Relaxed crystal structures

GaCl (Cmcm), relaxed in r2SCAN:
{"group": "Cmcm", "cell": {"a": 4.243, "b": 11.224, "c": 4.171}, "sites": [["Ga", "4c", 0, 0.3877, 0.25], ["Cl", "4c", 0, 0.1563, 0.25]]}

Ca2Ga2As2S (P-3m1), relaxed in r2SCAN:
{"group": "P-3m1", "cell": {"a": 3.995, "c": 11.62}, "sites": [["S", "1a", 0, 0, 0], ["Ca", "2d", "1/3", "2/3", 0.1417], ["As", "2d", "2/3", "1/3", 0.3076], ["Ga", "2c", 0, 0, 0.3953]]}

Ca4Ga2As2S3 (R-3m), relaxed in r2SCAN:
{"group": "R-3m", "cell": {"a": 4.006, "c": 54.593}, "sites": [["S", "3a", 0, 0, 0], ["Ca", "6c", 0, 0, 0.3031], ["S", "6c", 0, 0, 0.3938], ["Ca", "6c", 0, 0, 0.0906], ["As", "6c", 0, 0, 0.2075], ["Ga", "6c", 0, 0, 0.4777]]}

Ca4Ga2As2S3 (R-3m), relaxed in PBEsol:
{"group": "R-3m", "cell": {"a": 3.975, "c": 54.072}, "sites": [["S", "3a", 0, 0, 0], ["Ca", "6c", 0, 0, 0.3032], ["S", "6c", 0, 0, 0.3936], ["Ca", "6c", 0, 0, 0.0902], ["As", "6c", 0, 0, 0.208], ["Ga", "6c", 0, 0, 0.4775]]}

CaGaAsF (R-3m), relaxed in r2SCAN:
{"group": "R-3m", "cell": {"a": 3.938, "c": 34.608}, "sites": [["Ca", "6c", 0, 0, 0.2884], ["F", "6c", 0, 0, 0.3556], ["As", "6c", 0, 0, 0.1015], ["Ga", "6c", 0, 0, 0.4649]]}

Ca4Ga2As2S3 (P-3m1), relaxed in r2SCAN:
{"group": "P-3m1", "cell": {"a": 3.985, "c": 18.544}, "sites": [["S", "1a", 0, 0, 0], ["Ca", "2d", "1/3", "2/3", 0.0892], ["S", "2d", "2/3", "1/3", 0.1786], ["Ca", "2c", 0, 0, 0.2672], ["As", "2d", "1/3", "2/3", 0.3762], ["Ga", "2c", 0, 0, 0.4347]]}

Ca4Ga2As2S3 (P-6m2), relaxed in r2SCAN:
{"group": "P-6m2", "cell": {"a": 3.969, "c": 18.722}, "sites": [["S", "1a", 0, 0, 0], ["Ca", "2h", "1/3", "2/3", 0.092], ["S", "2i", "2/3", "1/3", 0.1807], ["Ca", "2g", 0, 0, 0.2689], ["As", "2h", "1/3", "2/3", 0.3768], ["Ga", "2g", 0, 0, 0.435]]}

Ca4Ga2As2S3 (P63/mmc), relaxed in r2SCAN:
{"group": "P6_3/mmc", "cell": {"a": 4.002, "c": 36.472}, "sites": [["S", "2a", 0, 0, 0], ["Ca", "4f", "2/3", "1/3", 0.0453], ["S", "4f", "1/3", "2/3", 0.0906], ["Ca", "4e", 0, 0, 0.1357], ["As", "4f", "2/3", "1/3", 0.1884], ["Ga", "4f", "1/3", "2/3", 0.2165]]}

Ca4Ga2As2S3 (R3m), relaxed in r2SCAN:
{"group": "R3m", "cell": {"a": 4.011, "c": 54.958}, "sites": [["S", "3a", 0, 0, 0], ["Ca", "3a", 0, 0, 0.6963], ["S", "3a", 0, 0, 0.3933], ["Ca", "3a", 0, 0, 0.0895], ["As", "3a", 0, 0, 0.7917], ["Ga", "3a", 0, 0, 0.4765], ["As", "3a", 0, 0, 0.5205], ["Ga", "3a", 0, 0, 0.2047], ["Ca", "3a", 0, 0, 0.9099], ["S", "3a", 0, 0, 0.6066], ["Ca", "3a", 0, 0, 0.303]]}
